Relaxed structures: Si0.25Ge0.75/Si on Si0.875Ge0.125(001)

Each layer is strained to the substrate's lattice, and an alloy is one quasirandom cell.

A superlattice of the two layers (Ge38Si58), relaxed in r2SCAN:
96
Lattice="7.7202 0 0 0 7.7202 0 0 0 33.2928" pbc="T T T"
Ge 7.712 0.005 0.705
Ge 3.866 3.862 0.692
Ge 7.715 3.856 0.685
Ge 3.869 7.719 0.697
Ge 1.934 0.011 2.14
Ge 1.926 3.851 2.128
Ge 5.795 3.881 2.151
Ge 5.787 7.701 2.175
Ge 1.949 1.936 3.601
Ge 5.772 1.942 3.599
Ge 1.924 5.786 3.556
Si 5.796 5.779 3.568
Ge 7.718 1.934 5.045
Si 3.863 1.961 5.007
Ge 3.882 5.755 4.968
Ge 7.698 5.784 4.997
Ge 3.868 0.014 6.367
Si 3.843 3.845 6.393
Si 0.016 3.876 6.424
Si 7.711 7.703 6.403
Si 1.937 3.867 7.765
Ge 5.782 3.888 7.793
Ge 1.912 7.712 7.787
Ge 5.807 7.687 7.817
Ge 5.793 1.934 9.217
Ge 1.927 1.962 9.192
Ge 1.958 5.757 9.213
Si 5.765 5.782 9.236
Ge 3.859 1.934 10.645
Si 3.882 5.784 10.615
Ge 7.699 5.778 10.625
Ge 0.001 1.94 10.653
Ge 3.863 7.681 12.044
Ge 3.87 3.897 12.056
Ge 7.711 3.865 12.098
Ge 7.718 7.714 12.077
Ge 1.942 3.867 13.509
Ge 5.778 3.888 13.542
Ge 1.94 7.713 13.503
Ge 5.78 7.693 13.524
Si 5.788 5.794 14.947
Ge 1.966 1.929 14.952
Ge 5.756 1.926 14.96
Ge 1.931 5.791 14.952
Ge 0.002 1.929 16.376
Si 3.86 1.928 16.388
Ge 3.889 5.792 16.371
Ge 7.69 5.792 16.37
Si 3.865 3.839 17.749
Si 3.864 0.021 17.752
Si 7.716 0 17.769
Si 7.716 3.861 17.766
Si 1.933 0 19.1
Si 5.787 0.007 19.109
Si 1.933 3.861 19.098
Si 5.787 3.854 19.108
Si 1.93 1.931 20.451
Si 5.79 1.931 20.464
Si 1.935 5.79 20.451
Si 5.785 5.79 20.451
Si 0.003 1.931 21.805
Si 3.857 1.931 21.806
Si 0 5.791 21.797
Si 3.86 5.79 21.806
Si 3.859 0 23.154
Si 0.001 3.862 23.151
Si 3.859 3.861 23.155
Si 0.001 7.719 23.152
Si 1.929 0 24.503
Si 5.791 0 24.502
Si 1.929 3.862 24.503
Si 5.791 3.861 24.502
Si 1.929 1.931 25.851
Si 5.791 1.931 25.851
Si 1.93 5.79 25.852
Si 5.79 5.79 25.852
Si 0 1.931 27.201
Si 3.86 1.931 27.2
Si 0.001 5.79 27.202
Si 3.859 5.79 27.201
Si 0.001 0.001 28.55
Si 3.859 0 28.549
Si 0.001 3.86 28.551
Si 3.859 3.861 28.552
Si 1.93 0.002 29.901
Si 5.79 -0.001 29.895
Si 1.929 3.859 29.905
Si 5.791 3.862 29.898
Si 5.789 1.929 31.243
Si 5.792 5.792 31.249
Si 1.931 1.928 31.258
Si 1.929 5.793 31.252
Si 3.868 1.929 32.597
Si 7.712 1.926 32.591
Si -0.001 5.795 32.598
Si 3.861 5.792 32.591
